Relaxed structures from a DFT study of the reaction SiH2CH3* → SiH* + CH4(g) (elimination from an adsorbed fragment; the group's CH3 leaves with one of its own H atoms) at two bonded surface atoms (Ge-SiH2CH3 and Ge-H) on otherwise H-covered Ge(110)

They can include metastable forms and reference structures, such as a clean host or a free molecule. Learned potentials proposed many of the starting structures, and made any amorphous part.

A slab (CGe60H28Si), relaxed in r2SCAN+rVV10 with the first 24 atoms held:
90
Lattice="12.0007 0 0 0 11.3144 0 0 0 27.5" pbc="T T F"
H 0 0.889 6
H 4 0.889 6
H 8.001 0.889 6
H 2 3.354 6
H 6 3.354 6
H 10.001 3.354 6
H 0 6.546 6
H 4 6.546 6
H 8.001 6.546 6
H 2 9.011 6
H 6 9.011 6
H 10.001 9.011 6
Ge 0 0 7.257
Ge 4 0 7.257
Ge 8.001 0 7.257
Ge 2 4.243 7.257
Ge 6 4.243 7.257
Ge 10.001 4.243 7.257
Ge 0 5.657 7.257
Ge 4 5.657 7.257
Ge 8.001 5.657 7.257
Ge 2 9.9 7.257
Ge 6 9.9 7.257
Ge 10.001 9.9 7.257
Ge 0 1.415 9.236
Ge 4 1.415 9.236
Ge 7.999 1.415 9.237
Ge 2.001 2.829 9.235
Ge 5.998 2.829 9.235
Ge 10 2.828 9.236
Ge 0.001 7.074 9.234
Ge 4 7.069 9.247
Ge 7.999 7.074 9.235
Ge 2.001 8.483 9.235
Ge 5.999 8.483 9.235
Ge 10 8.482 9.233
Ge 2.001 4.247 11.223
Ge 5.999 4.247 11.224
Ge 10 4.251 11.223
Ge 0.001 5.663 11.228
Ge 7.998 5.663 11.228
Ge 2.001 9.893 11.229
Ge 5.998 9.892 11.229
Ge 9.999 9.892 11.225
Ge 4 11.308 11.223
Ge 8.001 11.308 11.224
Ge 11.998 11.308 11.223
Ge 4 5.665 11.257
Ge 4 1.413 13.209
Ge 8.007 1.418 13.206
Ge 11.993 1.416 13.206
Ge 1.996 2.817 13.199
Ge 6.003 2.819 13.2
Ge 10 2.836 13.211
Ge 0 7.072 13.227
Ge 7.998 7.072 13.227
Ge 1.998 8.489 13.233
Ge 6 8.489 13.233
Ge 10 8.485 13.224
Ge 3.999 7.074 13.274
Ge 8.009 0.004 15.183
Ge 11.994 0.003 15.185
Ge 2.006 4.236 15.167
Ge 5.991 4.238 15.17
Ge 10 4.256 15.19
Ge 0.008 5.629 15.19
Ge 7.99 5.629 15.19
Ge 1.993 9.94 15.19
Ge 6.01 9.941 15.189
Ge 10.001 9.924 15.19
Ge 4.001 11.312 15.189
Ge 3.998 5.641 15.265
H 4.001 0.902 16.437
H 8.013 0.903 16.435
H 11.988 0.903 16.436
H 1.976 3.325 16.413
H 6.021 3.325 16.414
H 10.001 3.353 16.439
H 0.017 6.521 16.447
H 7.979 6.521 16.448
H 9.999 9.035 16.448
H 1.979 9.056 16.449
H 6.029 9.06 16.449
Si 3.959 6.519 17.486
H 2.702 7.281 17.707
H 5.108 7.431 17.722
H 3.212 4.371 18.485
H 4.972 4.508 18.538
C 4.039 5.061 18.659
H 3.981 5.409 19.692

A slab (Ge60H24Si), relaxed in r2SCAN+rVV10 with the first 24 atoms held:
85
Lattice="12.0007 0 0 0 11.3144 0 0 0 27.5" pbc="T T F"
H 0 0.889 6
H 4 0.889 6
H 8.001 0.889 6
H 2 3.354 6
H 6 3.354 6
H 10.001 3.354 6
H 0 6.546 6
H 4 6.546 6
H 8.001 6.546 6
H 2 9.011 6
H 6 9.011 6
H 10.001 9.011 6
Ge 0 0 7.257
Ge 4 0 7.257
Ge 8.001 0 7.257
Ge 2 4.243 7.257
Ge 6 4.243 7.257
Ge 10.001 4.243 7.257
Ge 0 5.657 7.257
Ge 4 5.657 7.257
Ge 8.001 5.657 7.257
Ge 2 9.9 7.257
Ge 6 9.9 7.257
Ge 10.001 9.9 7.257
Ge 4.002 1.421 9.232
Ge 8 1.416 9.235
Ge 11.998 1.418 9.239
Ge 1.998 2.826 9.236
Ge 6.005 2.827 9.239
Ge 9.999 2.827 9.236
Ge 4.001 7.07 9.235
Ge 8.004 7.066 9.242
Ge 11.996 7.074 9.237
Ge 2.001 8.481 9.226
Ge 6.002 8.483 9.236
Ge 9.995 8.492 9.242
Ge 4.008 0.018 11.231
Ge 7.983 0.027 11.243
Ge 11.992 0.005 11.237
Ge 1.996 4.228 11.234
Ge 6.006 4.236 11.235
Ge 10.013 4.221 11.239
Ge 0 5.65 11.22
Ge 4.005 5.637 11.214
Ge 8.01 5.646 11.235
Ge 1.999 9.925 11.194
Ge 5.999 9.906 11.222
Ge 9.986 9.916 11.234
Ge 2.012 8.438 13.125
Ge 4.003 1.445 13.222
Ge 7.976 1.454 13.242
Ge 10.01 2.805 13.245
Ge 4.007 7.052 13.193
Ge 7.999 7.071 13.218
Ge 11.987 7.06 13.209
Ge 5.998 8.483 13.202
Ge 9.998 8.484 13.209
Ge 0.026 1.37 13.27
Ge 1.991 2.836 13.251
Ge 5.974 2.906 13.289
Ge 2.11 9.846 15.086
Ge 2.005 4.311 15.193
Ge 9.968 4.262 15.191
Ge 11.968 5.642 15.188
Ge 7.978 5.67 15.208
Ge 6.052 9.907 15.177
Ge 10.002 9.881 15.203
Ge 4.06 11.297 15.172
Ge 8.032 11.312 15.188
Ge 5.891 4.411 15.252
Ge 3.886 5.865 15.323
Ge 0.049 11.192 15.255
H 2.591 8.78 16.343
H 8.054 6.595 16.438
H 11.916 6.564 16.416
H 6.045 9.026 16.435
H 9.943 8.977 16.448
H 0.105 0.758 16.517
H 3.979 0.832 16.453
H 8.018 0.865 16.461
H 1.996 3.418 16.451
H 9.981 3.377 16.453
H 5.902 3.493 16.492
Si 3.468 7.493 17.147
H 2.133 6.815 17.425
